Relaxed structures from a DFT study of Be on Al's site at the intrinsic stacking fault on (111) in AlP (F-43m)

They can include metastable forms, forms that only their symmetry keeps from distorting, and reference structures, such as a clean host or a free molecule. Many lattices were held, and may come from another functional. Learned potentials proposed many of the starting structures, and made any amorphous part.

A periodic cell with the fault and no guest (14 Al and 14 P atoms), relaxed in r2SCAN:
28
Lattice="3.8695 0 0 1.9347 3.3511 0 0 0 44.253" pbc="T T T"
P 0 0 2.358
Al 3.869 2.234 3.148
P 3.869 2.234 5.518
Al 1.935 1.117 6.307
P 1.935 1.117 8.677
Al 0 0 9.467
P 0 0 11.836
Al 3.869 2.234 12.626
P 3.869 2.234 14.996
Al 1.935 1.117 15.786
P 1.935 1.117 18.156
Al 0 0 18.952
P 0 0 21.328
Al 1.935 1.117 22.122
P 1.935 1.117 24.498
Al 0 0 25.287
P 0 0 27.656
Al 3.869 2.234 28.445
P 3.869 2.234 30.815
Al 1.935 1.117 31.604
P 1.935 1.117 33.973
Al 0 0 34.763
P 0 0 37.133
Al 3.869 2.234 37.923
P 3.869 2.234 40.292
Al 1.935 1.117 41.082
P 1.935 1.117 43.452
Al 0 0 44.241

A periodic cell with the fault and a point defect at one site (95 Al, 1 Be and 96 P atoms, charge -1), relaxed in r2SCAN:
192
Lattice="11.6084 -6.7021 0 0 13.4042 0 0 0 25.2968" pbc="T T T"
P 5.805 -3.351 2.36
P 9.673 -3.351 2.358
P 0 0 2.358
P 3.87 0 2.358
P 7.74 -0.001 2.36
P 1.935 3.351 2.358
P 5.805 3.351 2.358
P 9.673 3.351 2.36
P 0 6.703 2.36
P 3.869 6.703 2.36
P 7.738 6.701 2.36
P 1.935 10.053 2.358
Al 7.74 -4.469 3.156
Al 1.935 -1.118 3.154
Al 5.804 -1.117 3.155
Al 9.675 -1.118 3.156
Al 0 2.234 3.154
Al 3.87 2.234 3.154
Al 7.738 2.233 3.156
Al 1.935 5.585 3.155
Al 5.803 5.584 3.156
Al 9.674 5.585 3.155
Al 0 8.937 3.156
Al 3.87 8.937 3.156
P 7.742 -4.47 5.525
P 1.935 -1.117 5.52
P 5.804 -1.117 5.523
P 9.677 -1.118 5.525
P 0.001 2.234 5.52
P 3.869 2.234 5.52
P 7.736 2.232 5.525
P 1.935 5.585 5.523
P 5.801 5.584 5.525
P 9.674 5.585 5.523
P 0 8.94 5.525
P 3.87 8.939 5.525
Al 9.679 -5.587 6.326
Al 3.869 -2.229 6.326
Al 7.74 -2.234 6.318
Al 1.935 1.117 6.322
Al 5.799 1.116 6.326
Al 9.674 1.117 6.32
Al 0.004 4.465 6.326
Al 3.866 4.465 6.326
Al 7.739 4.468 6.319
Al 1.935 7.82 6.318
Al 5.805 7.819 6.32
Al 0.002 11.175 6.326
P 9.686 -5.59 8.691
P 3.868 -2.222 8.69
P 7.74 -2.234 8.683
P 1.935 1.117 8.675
P 5.793 1.112 8.69
P 9.674 1.117 8.686
P 0.01 4.461 8.69
P 3.86 4.461 8.691
P 7.738 4.468 8.683
P 1.935 7.82 8.683
P 5.805 7.819 8.686
P 0.002 11.183 8.69
Al 9.678 -3.353 9.484
Al 5.8 -3.347 9.483
Al 0.018 0.01 9.536
Al 3.852 0.01 9.535
Al 7.733 0.002 9.483
Al 1.935 3.331 9.535
Al 5.801 3.349 9.484
Al 9.679 3.356 9.483
Al 0.001 6.696 9.483
Al 3.868 6.696 9.483
Al 7.745 6.704 9.483
Al 1.935 10.058 9.484
P 9.677 -3.353 11.855
P 5.791 -3.341 11.855
P 7.723 0.007 11.856
P 0.114 0.066 11.894
P 3.757 0.066 11.894
P 1.935 3.22 11.894
P 5.801 3.349 11.855
P 9.688 3.362 11.856
P 0.002 6.685 11.855
P 3.867 6.685 11.856
P 7.755 6.709 11.856
P 1.935 10.057 11.855
Al 9.732 -5.602 12.625
Al 3.855 -2.175 12.625
Al 7.74 -2.235 12.634
Be 1.936 1.117 12.648
Al 5.746 1.1 12.625
Al 9.674 1.117 12.635
Al 0.044 4.426 12.625
Al 3.826 4.426 12.625
Al 7.738 4.467 12.634
Al 1.935 7.821 12.633
Al 5.804 7.819 12.635
Al 0.014 11.229 12.625
P 1.934 1.117 14.89
P 9.682 -5.589 15.011
P 3.868 -2.225 15.011
P 7.74 -2.235 15.015
P 5.796 1.113 15.011
P 9.674 1.117 15.015
P 0.007 4.462 15.011
P 3.862 4.463 15.011
P 7.738 4.467 15.015
P 1.935 7.82 15.015
P 5.804 7.819 15.015
P 0.001 11.179 15.011
Al 9.68 -3.355 15.787
Al 5.798 -3.346 15.791
Al 0.044 0.025 15.769
Al 3.825 0.026 15.769
Al 7.732 0.003 15.791
Al 1.935 3.299 15.768
Al 5.798 3.347 15.787
Al 9.68 3.356 15.791
Al 0.002 6.693 15.79
Al 3.868 6.694 15.791
Al 7.747 6.705 15.791
Al 1.935 10.061 15.787
P 5.804 -3.351 18.168
P 9.676 -3.352 18.167
P 0.005 0.003 18.156
P 3.864 0.003 18.156
P 7.738 0 18.168
P 1.935 3.345 18.156
P 5.802 3.35 18.167
P 9.674 3.352 18.168
P 0 6.701 18.168
P 3.869 6.701 18.168
P 7.74 6.702 18.168
P 1.935 10.055 18.167
Al 5.797 -1.113 18.947
Al 1.935 5.576 18.947
Al 9.681 5.589 18.947
Al 7.74 -4.467 18.953
Al 1.935 -1.112 18.952
Al 9.673 -1.118 18.953
Al 0.004 2.231 18.952
Al 3.865 2.231 18.951
Al 7.738 2.235 18.953
Al 5.805 5.584 18.953
Al 0.002 8.936 18.953
Al 3.868 8.936 18.952
P 7.739 -4.468 21.329
P 1.935 -1.117 21.329
P 5.803 -1.116 21.326
P 9.673 -1.117 21.329
P 0 2.234 21.329
P 3.869 2.234 21.329
P 7.739 2.234 21.329
P 1.935 5.583 21.325
P 5.804 5.585 21.329
P 9.675 5.586 21.326
P 0 8.936 21.329
P 3.869 8.935 21.329
Al 9.674 -5.585 22.118
Al 3.869 -2.234 22.118
Al 7.737 -2.233 22.117
Al 1.935 1.117 22.119
Al 5.803 1.117 22.118
Al 9.674 1.117 22.118
Al 0 4.468 22.118
Al 3.869 4.467 22.118
Al 7.74 4.469 22.117
Al 1.935 7.817 22.117
Al 5.804 7.819 22.118
Al 0 11.171 22.118
P 9.673 -5.585 24.492
P 3.87 -2.235 24.492
P 7.739 -2.234 24.491
P 1.935 1.117 24.493
P 5.805 1.117 24.492
P 9.674 1.117 24.492
P 0 4.468 24.492
P 3.869 4.468 24.492
P 7.739 4.468 24.491
P 1.935 7.818 24.491
P 5.804 7.819 24.492
P 0 11.17 24.492
Al 5.804 -3.351 25.285
Al 9.673 -3.351 25.284
Al 0 0 25.284
Al 3.87 0 25.284
Al 7.739 0 25.285
Al 1.935 3.351 25.284
Al 5.805 3.351 25.284
Al 9.673 3.351 25.285
Al 0 6.702 25.285
Al 3.869 6.702 25.285
Al 7.739 6.702 25.286
Al 1.935 10.052 25.284

A periodic cell with the fault and a point defect at one site (95 Al, 1 Be and 96 P atoms, charge -1), relaxed in r2SCAN:
192
Lattice="11.6084 -6.7021 0 0 13.4042 0 0 0 25.2968" pbc="T T T"
P 5.809 -3.354 2.366
P 9.675 -3.352 2.364
P 0 0 2.362
P 3.868 -0.001 2.364
P 7.739 0 2.361
P 5.8 3.348 2.366
P 1.933 3.35 2.364
P 9.673 3.352 2.364
P 0 6.707 2.366
P 3.869 6.702 2.361
P 7.74 6.701 2.364
P 1.935 10.054 2.364
Al 7.744 -4.472 3.17
Al 1.933 -1.116 3.168
Al 5.804 -1.118 3.159
Al 9.674 -1.117 3.159
Al 0 2.232 3.168
Al 3.864 2.231 3.17
Al 7.738 2.234 3.159
Al 1.934 5.585 3.159
Al 5.804 5.584 3.159
Al 9.676 5.586 3.168
Al 0 8.942 3.17
Al 3.87 8.936 3.159
P 7.753 -4.476 5.536
P 1.93 -1.114 5.529
P 5.805 -1.118 5.524
P 9.675 -1.116 5.524
P 0 2.228 5.529
P 3.856 2.226 5.536
P 7.738 2.234 5.524
P 1.935 5.586 5.524
P 5.804 5.584 5.524
P 9.679 5.588 5.529
P 3.871 8.936 5.524
P 0 8.952 5.536
Al 3.863 -2.23 6.317
Al 7.74 -2.239 6.318
Al 5.8 1.118 6.318
Al 9.678 1.12 6.318
Al 0.001 4.46 6.317
Al 3.869 4.463 6.318
Al 7.746 4.472 6.317
Al 1.931 7.822 6.318
Al 5.809 7.821 6.318
Al 9.687 -5.593 6.375
Al 1.921 1.109 6.374
Al 0 11.186 6.374
P 9.786 -5.649 8.725
P 3.867 -2.232 8.681
P 7.754 -2.244 8.684
P 1.824 1.053 8.724
P 5.789 1.11 8.684
P 9.676 1.134 8.684
P 0.001 4.464 8.681
P 3.856 4.458 8.684
P 7.743 4.47 8.682
P 1.934 7.836 8.684
P 5.821 7.812 8.684
P 0.001 11.299 8.725
Al 5.804 -3.35 9.463
Al 9.689 -3.409 9.456
Be 0.002 0.001 9.471
Al 3.813 0.016 9.456
Al 7.74 0 9.465
Al 1.921 3.293 9.456
Al 5.806 3.352 9.463
Al 9.717 3.393 9.456
Al 0.001 6.701 9.462
Al 3.87 6.702 9.465
Al 7.797 6.719 9.456
Al 1.893 10.095 9.456
P 0.001 0 11.72
P 5.804 -3.351 11.844
P 9.675 -3.359 11.842
P 3.863 0.004 11.842
P 7.74 0 11.846
P 1.935 3.343 11.842
P 5.806 3.351 11.844
P 9.681 3.356 11.842
P 0.001 6.702 11.844
P 3.87 6.702 11.846
P 7.748 6.706 11.842
P 1.929 10.058 11.842
Al 9.719 -5.611 12.604
Al 3.865 -2.231 12.622
Al 7.746 -2.239 12.627
Al 1.891 1.091 12.604
Al 5.798 1.114 12.627
Al 9.676 1.125 12.627
Al 0.001 4.461 12.622
Al 3.864 4.463 12.627
Al 7.746 4.472 12.623
Al 1.934 7.827 12.627
Al 5.813 7.817 12.627
Al 0.001 11.222 12.604
P 9.68 -5.588 14.999
P 3.87 -2.234 15.008
P 7.741 -2.235 15.011
P 1.93 1.114 14.999
P 5.804 1.116 15.011
P 9.675 1.119 15.011
P 0.001 4.468 15.008
P 3.869 4.467 15.011
P 7.74 4.468 15.009
P 1.936 7.821 15.011
P 5.807 7.818 15.012
P 0.001 11.177 14.999
Al 5.805 -3.351 15.793
Al 9.677 -3.358 15.789
Al 0.001 0 15.795
Al 3.863 0.001 15.789
Al 7.74 0 15.794
Al 1.933 3.344 15.789
Al 5.806 3.351 15.793
Al 9.679 3.356 15.789
Al 0.001 6.702 15.793
Al 3.87 6.702 15.794
Al 7.747 6.704 15.789
Al 1.931 10.059 15.789
P 5.805 -3.351 18.17
P 9.675 -3.352 18.167
P 0 0 18.172
P 3.869 0 18.167
P 7.739 0 18.17
P 1.935 3.35 18.167
P 5.805 3.351 18.169
P 9.675 3.352 18.167
P 0 6.702 18.169
P 3.87 6.702 18.17
P 7.741 6.702 18.167
P 1.934 10.054 18.167
Al 7.74 -4.469 18.958
Al 1.935 -1.117 18.959
Al 5.803 -1.117 18.958
Al 9.674 -1.119 18.958
Al 0.001 2.234 18.959
Al 3.869 2.233 18.958
Al 7.74 2.235 18.958
Al 1.935 5.584 18.958
Al 5.806 5.585 18.958
Al 9.674 5.585 18.959
Al 0 8.937 18.958
Al 3.869 8.937 18.958
P 7.739 -4.469 21.332
P 1.935 -1.118 21.333
P 5.804 -1.117 21.332
P 9.674 -1.118 21.332
P 0 2.234 21.333
P 3.869 2.233 21.332
P 7.739 2.234 21.332
P 1.935 5.585 21.332
P 5.804 5.585 21.332
P 9.673 5.584 21.334
P 0 8.936 21.332
P 3.869 8.936 21.332
Al 9.674 -5.585 22.126
Al 3.87 -2.235 22.127
Al 7.739 -2.235 22.125
Al 1.935 1.117 22.126
Al 5.804 1.117 22.125
Al 9.674 1.117 22.125
Al 0 4.468 22.127
Al 3.869 4.467 22.124
Al 7.738 4.467 22.127
Al 1.934 7.819 22.125
Al 5.804 7.819 22.125
Al 0 11.17 22.126
P 9.673 -5.585 24.496
P 3.87 -2.235 24.498
P 7.739 -2.235 24.496
P 1.935 1.117 24.496
P 5.803 1.116 24.496
P 9.673 1.117 24.496
P 0 4.469 24.498
P 3.869 4.467 24.496
P 7.738 4.467 24.498
P 1.934 7.82 24.496
P 5.805 7.818 24.496
P 0 11.17 24.496
Al 5.806 -3.352 25.294
Al 9.674 -3.352 25.293
Al 0 0 25.293
Al 3.869 -0.001 25.293
Al 7.739 0 25.29
Al 5.802 3.35 25.294
Al 1.934 3.35 25.293
Al 9.674 3.351 25.293
Al 0 6.704 25.294
Al 3.869 6.702 25.29
Al 7.739 6.702 25.293
Al 1.934 10.053 25.293

A periodic cell with the fault and a point defect at one site (95 Al, 1 Be and 96 P atoms, charge -1), relaxed in r2SCAN:
192
Lattice="11.6084 -6.7021 0 0 13.4042 0 0 0 25.2968" pbc="T T T"
P 5.804 -3.351 2.354
P 9.674 -3.351 2.355
P 0.001 0 2.355
P 3.87 0 2.354
P 7.74 0 2.356
P 1.936 3.351 2.354
P 5.806 3.351 2.354
P 9.674 3.35 2.354
P 0.001 6.701 2.354
P 3.87 6.702 2.356
P 7.739 6.702 2.355
P 1.935 10.053 2.354
Al 7.739 -4.468 3.146
Al 1.936 -1.117 3.147
Al 5.805 -1.117 3.148
Al 9.674 -1.118 3.149
Al 0.001 2.234 3.147
Al 3.871 2.234 3.146
Al 7.74 2.234 3.148
Al 1.935 5.585 3.148
Al 5.805 5.585 3.149
Al 9.674 5.585 3.147
Al 0.001 8.935 3.146
Al 3.87 8.936 3.149
P 7.739 -4.468 5.517
P 1.936 -1.117 5.517
P 5.805 -1.118 5.52
P 9.674 -1.117 5.52
P 0.001 2.234 5.517
P 3.871 2.234 5.517
P 7.739 2.234 5.52
P 1.935 5.585 5.52
P 5.805 5.584 5.52
P 9.674 5.585 5.517
P 0 8.935 5.517
P 3.87 8.936 5.52
Al 9.674 -5.585 6.312
Al 3.869 -2.234 6.316
Al 7.74 -2.235 6.315
Al 1.936 1.117 6.312
Al 5.804 1.116 6.315
Al 9.674 1.117 6.315
Al 0.001 4.467 6.316
Al 3.869 4.467 6.315
Al 7.74 4.468 6.316
Al 1.935 7.82 6.315
Al 5.805 7.819 6.315
Al 0.001 11.17 6.312
P 9.675 -5.586 8.677
P 3.868 -2.233 8.684
P 7.741 -2.235 8.683
P 1.935 1.117 8.677
P 5.803 1.116 8.683
P 9.674 1.119 8.683
P 0 4.466 8.684
P 3.868 4.467 8.683
P 7.741 4.469 8.684
P 1.935 7.821 8.683
P 5.806 7.818 8.683
P 0 11.171 8.677
Al 5.804 -3.351 9.484
Al 9.675 -3.356 9.491
Al 0 0 9.485
Al 3.865 0.002 9.491
Al 7.739 0 9.485
Al 1.934 3.346 9.491
Al 5.805 3.351 9.484
Al 9.678 3.354 9.491
Al 0 6.701 9.484
Al 3.87 6.702 9.485
Al 7.744 6.704 9.491
Al 1.931 10.056 9.491
P 0 0 11.845
P 5.803 -3.35 11.856
P 9.675 -3.364 11.863
P 3.858 0.005 11.863
P 7.739 0 11.857
P 1.934 3.338 11.863
P 5.806 3.352 11.855
P 9.684 3.359 11.863
P 0 6.7 11.855
P 3.87 6.702 11.857
P 7.751 6.707 11.863
P 1.924 10.061 11.862
Al 9.692 -5.596 12.707
Al 3.865 -2.232 12.656
Al 7.743 -2.238 12.654
Al 1.916 1.106 12.707
Al 5.799 1.115 12.654
Al 9.675 1.123 12.654
Al 0 4.463 12.656
Al 3.865 4.464 12.654
Al 7.743 4.47 12.656
Al 1.933 7.825 12.654
Al 5.81 7.817 12.654
Al 0 11.191 12.707
P 3.865 -2.231 15.027
P 7.752 -2.244 15.026
P 5.789 1.111 15.026
P 9.677 1.133 15.026
P 0 4.462 15.027
P 3.857 4.458 15.026
P 7.744 4.471 15.027
P 1.933 7.835 15.026
P 5.82 7.813 15.026
P 9.787 -5.65 15.066
P 1.821 1.051 15.066
P 0 11.301 15.066
Al 9.686 -3.411 15.79
Al 5.802 -3.349 15.799
Be 0.002 0.001 15.814
Al 3.812 0.019 15.79
Al 7.739 0 15.799
Al 1.923 3.291 15.79
Al 5.807 3.353 15.798
Al 9.72 3.391 15.79
Al 0 6.699 15.798
Al 3.87 6.702 15.799
Al 7.797 6.721 15.79
Al 1.89 10.093 15.789
P 0.001 0 18.043
P 5.806 -3.352 18.173
P 9.68 -3.357 18.169
P 3.862 -0.002 18.168
P 7.739 0 18.172
P 1.929 3.345 18.169
P 5.804 3.35 18.173
P 9.677 3.359 18.169
P 0.001 6.703 18.173
P 3.87 6.702 18.172
P 7.747 6.7 18.169
P 1.933 10.061 18.168
Al 1.891 -1.092 18.925
Al 5.797 -1.114 18.949
Al 9.675 -1.126 18.949
Al 0 2.182 18.925
Al 3.864 2.23 18.95
Al 7.746 2.239 18.949
Al 1.934 5.576 18.949
Al 5.813 5.588 18.949
Al 9.719 5.611 18.925
Al 3.863 8.941 18.949
Al 7.746 -4.472 18.95
Al 0.001 8.943 18.95
P 7.741 -4.469 21.329
P 1.93 -1.114 21.313
P 5.804 -1.117 21.328
P 9.674 -1.119 21.328
P 0.001 2.228 21.313
P 3.869 2.233 21.329
P 7.741 2.234 21.327
P 1.935 5.583 21.327
P 5.806 5.586 21.328
P 9.679 5.588 21.313
P 0.001 8.938 21.329
P 3.869 8.936 21.327
Al 9.679 -5.588 22.11
Al 3.862 -2.23 22.106
Al 7.739 -2.235 22.113
Al 1.931 1.114 22.111
Al 5.805 1.118 22.113
Al 9.675 1.116 22.113
Al 0.001 4.459 22.106
Al 3.871 4.467 22.113
Al 7.747 4.472 22.106
Al 1.934 7.818 22.113
Al 5.805 7.82 22.113
Al 0.001 11.176 22.11
P 9.674 -5.586 24.488
P 3.868 -2.233 24.485
P 7.739 -2.234 24.49
P 1.935 1.117 24.488
P 5.805 1.117 24.489
P 9.674 1.116 24.489
P 0.001 4.466 24.485
P 3.871 4.468 24.489
P 7.741 4.469 24.485
P 1.935 7.818 24.489
P 5.804 7.819 24.49
P 0 11.17 24.488
Al 5.803 -3.35 25.277
Al 9.675 -3.352 25.277
Al 0.001 0 25.278
Al 3.869 0 25.277
Al 7.74 0 25.279
Al 1.935 3.35 25.277
Al 5.807 3.352 25.277
Al 9.675 3.351 25.277
Al 0.001 6.699 25.277
Al 3.87 6.702 25.279
Al 7.74 6.702 25.277
Al 1.935 10.053 25.277

A periodic cell with the fault and a point defect at one site (95 Al, 1 Be and 96 P atoms, charge -1), relaxed in r2SCAN:
192
Lattice="11.6084 -6.7021 0 0 13.4042 0 0 0 25.2968" pbc="T T T"
Al 5.805 -3.35 0
Al 9.68 -3.354 0.011
Al 0.002 0.002 0.009
Al 3.868 0.002 0.009
Al 7.739 0 0
Al 1.935 3.349 0.009
Al 5.799 3.348 0.011
Al 9.673 3.352 0
Al 0.001 6.703 0
Al 3.869 6.703 0
Al 7.739 6.702 0
Al 1.935 10.06 0.011
P 5.806 -3.35 2.365
P 9.688 -3.359 2.377
P 0.006 0.004 2.37
P 3.864 0.003 2.37
P 7.74 -0.001 2.365
P 1.935 3.345 2.37
P 5.79 3.343 2.377
P 9.673 3.352 2.365
P 0.001 6.703 2.365
P 3.869 6.704 2.365
P 7.739 6.701 2.365
P 1.935 10.07 2.377
Al 7.744 -4.466 3.159
Al 1.935 -1.1 3.216
Al 5.797 -1.113 3.159
Al 9.675 -1.121 3.159
Al 0.014 2.227 3.216
Al 3.856 2.226 3.216
Al 7.735 2.236 3.159
Al 1.935 5.577 3.159
Al 5.804 5.581 3.159
Al 9.681 5.59 3.159
Al 0.004 8.94 3.159
Al 3.866 8.94 3.159
P 7.754 -4.474 5.525
P 5.799 -1.114 5.524
P 9.687 -1.126 5.525
P 7.724 2.228 5.525
P 1.935 5.58 5.524
P 5.792 5.576 5.525
P 9.679 5.589 5.524
P 0.002 8.953 5.525
P 3.868 8.953 5.525
P 1.935 -0.988 5.567
P 0.112 2.17 5.567
P 3.759 2.17 5.567
Al 9.731 -5.566 6.291
Al 3.825 -2.194 6.291
Al 7.737 -2.232 6.298
Be 1.936 1.117 6.307
Al 5.748 1.136 6.291
Al 9.674 1.117 6.3
Al 0.013 4.41 6.291
Al 3.858 4.41 6.292
Al 7.742 4.47 6.298
Al 1.935 7.817 6.298
Al 5.805 7.82 6.3
Al 0.045 11.211 6.292
P 1.935 1.118 8.543
P 9.681 -5.587 8.67
P 3.868 -2.226 8.67
P 7.74 -2.234 8.673
P 5.797 1.115 8.67
P 9.674 1.117 8.674
P 0.006 4.463 8.67
P 3.864 4.464 8.67
P 7.738 4.468 8.673
P 1.935 7.821 8.673
P 5.805 7.82 8.674
P 0.002 11.178 8.67
Al 0.045 0.026 9.431
Al 3.824 0.027 9.431
Al 1.935 3.299 9.431
Al 9.68 -3.354 9.456
Al 5.798 -3.345 9.457
Al 7.731 0.003 9.457
Al 5.798 3.348 9.456
Al 9.68 3.357 9.457
Al 0.002 6.694 9.457
Al 3.868 6.695 9.457
Al 7.747 6.705 9.457
Al 1.935 10.061 9.456
P 9.673 -3.35 11.841
P 5.803 -3.35 11.841
P 0.006 0.004 11.827
P 3.864 0.004 11.827
P 7.738 0.001 11.841
P 1.935 3.345 11.827
P 5.804 3.352 11.841
P 9.675 3.352 11.841
P 0 6.701 11.841
P 3.869 6.701 11.841
P 7.74 6.703 11.841
P 1.935 10.053 11.841
Al 9.681 -5.587 12.624
Al 3.868 -2.227 12.625
Al 7.739 -2.234 12.629
Al 1.935 1.117 12.629
Al 5.797 1.115 12.625
Al 9.674 1.117 12.63
Al 0.005 4.463 12.625
Al 3.864 4.463 12.625
Al 7.739 4.468 12.629
Al 1.935 7.819 12.629
Al 5.804 7.82 12.63
Al 0.002 11.178 12.625
P 9.675 -5.585 15.009
P 3.869 -2.232 15.009
P 7.739 -2.234 15.012
P 1.935 1.118 15.013
P 5.803 1.116 15.009
P 9.674 1.118 15.012
P 0.001 4.468 15.009
P 3.868 4.468 15.009
P 7.739 4.468 15.012
P 1.935 7.82 15.012
P 5.804 7.819 15.012
P 0 11.172 15.009
Al 9.675 -3.352 15.797
Al 5.803 -3.35 15.798
Al 0 0.001 15.8
Al 3.869 0.001 15.799
Al 7.738 0.001 15.798
Al 1.935 3.351 15.8
Al 5.803 3.351 15.797
Al 9.674 3.352 15.798
Al 0 6.702 15.798
Al 3.869 6.701 15.798
Al 7.74 6.703 15.798
Al 1.935 10.055 15.797
P 5.804 -3.351 18.172
P 9.674 -3.351 18.171
P 0 0 18.173
P 3.87 0 18.173
P 7.739 0 18.172
P 1.935 3.352 18.173
P 5.804 3.351 18.171
P 9.674 3.352 18.172
P 0 6.702 18.172
P 3.869 6.702 18.172
P 7.739 6.702 18.172
P 1.935 10.054 18.171
Al 7.739 -4.468 18.965
Al 1.935 -1.117 18.966
Al 5.804 -1.117 18.967
Al 9.674 -1.117 18.965
Al 0 2.234 18.966
Al 3.869 2.234 18.966
Al 7.739 2.235 18.965
Al 1.935 5.586 18.967
Al 5.804 5.585 18.965
Al 9.673 5.585 18.967
Al 0 8.937 18.965
Al 3.869 8.937 18.965
P 7.74 -4.468 21.336
P 1.935 -1.117 21.336
P 5.806 -1.117 21.338
P 9.674 -1.117 21.336
P 0 2.235 21.337
P 3.869 2.234 21.336
P 7.738 2.234 21.336
P 1.935 5.587 21.338
P 5.804 5.585 21.336
P 9.672 5.585 21.338
P 0 8.938 21.336
P 3.869 8.937 21.336
Al 9.674 -5.585 22.134
Al 3.87 -2.233 22.134
Al 7.741 -2.235 22.134
Al 1.935 1.117 22.133
Al 5.804 1.117 22.134
Al 9.674 1.117 22.131
Al 0 4.468 22.134
Al 3.869 4.468 22.134
Al 7.737 4.467 22.134
Al 1.935 7.821 22.134
Al 5.804 7.819 22.131
Al 0 11.171 22.134
P 9.675 -5.586 24.502
P 3.87 -2.232 24.502
P 7.744 -2.236 24.503
P 1.935 1.117 24.5
P 5.803 1.116 24.502
P 9.674 1.118 24.498
P 0.002 4.468 24.502
P 3.868 4.468 24.502
P 7.734 4.466 24.503
P 1.935 7.825 24.503
P 5.804 7.819 24.499
P 0 11.172 24.502
